Monoclinic Cu2HgIn2SeS4 from first principles

This crystal was built from Cu2HgIn2S5 (Cm; itself a constructed crystal) by replacing 20% of the S by Se in an ordered pattern.

How was it computed?
We optimised the atoms and lattice with plane-wave r2SCAN in our DFT code, keeping the symmetry. For comparison we relaxed it with the hybrid HSE06 (our DFT code) and PBEsol (our DFT code).

Computing times, on virtual CPUs of a shared AMD EPYC server
Method | k-points | One run
r2SCAN (our DFT code) | 6×5×6 | 2.7 min on 1 CPU
PBEsol (our DFT code) | 6×5×6 | 92 s on 1 CPU
N12-SX (VASP) | 4×3×4 | not given
HSE06 (our DFT code) | 4×3×4 | 1.8 min on 2 CPUs
One run is the wall time to compute the 10-atom cell from scratch, at fixed geometry with those k-points, plus any analysis of its bands, orbitals and charges, which differs between methods. Semilocal runs correct the energies, forces and stresses of HSE06 (our DFT code) for a coarse k-mesh, and a single run's time leaves them out.

Spin-orbit coupling is left out of the properties listed below, though the crystal holds Hg. The formation energy's elemental references include the S8 molecule. The HSE06 k-mesh is coarse, which can put its gap about 0.1 eV off.

What does the calculation predict?
Property | Method and value
Band gap (eV) | r2SCAN gives 0.00, HSE06 gives 0.74, PBEsol gives 0.00
Formation energy (eV/atom) | r2SCAN gives −0.546, HSE06 gives −0.545, PBEsol gives −0.426
Volume per atom (Å³) | r2SCAN gives 22.80, HSE06 gives 23.03, PBEsol gives 22.28
Bulk modulus (GPa) | PBEsol gives 69
Harmonic-mean electron mass (m_e) | HSE06 gives 0.111
Harmonic-mean hole mass (m_e) | HSE06 gives 0.34

It has no band gap in r2SCAN.

What is known of its stability?
At 0 K, r2SCAN finds no imaginary vibration at the zone centre. Its r2SCAN energy of mixing from Cu2HgIn2S5 and Cu2HgIn2Se5 in the Cm structure is +5 meV/atom.

Where are the atoms?
The crystal is monoclinic (Cm). Its primitive cell in extended XYZ format, in Å:
10
Lattice="0 4.0093 0 -1.5139 0 5.4509 10.4316 -2.0046 0.0123" pbc="T T T"
Se 7.446 2.005 3.648
S 3.71 2.005 2.548
S -0.262 2.005 1.108
S 6.32 0 0.061
S 0.777 0 4.776
Cu 0.12 0 0.073
Cu 5.104 2.005 4.387
In 7.874 0 2.05
In 4.045 0 1.067
Hg 1.096 2.005 3.201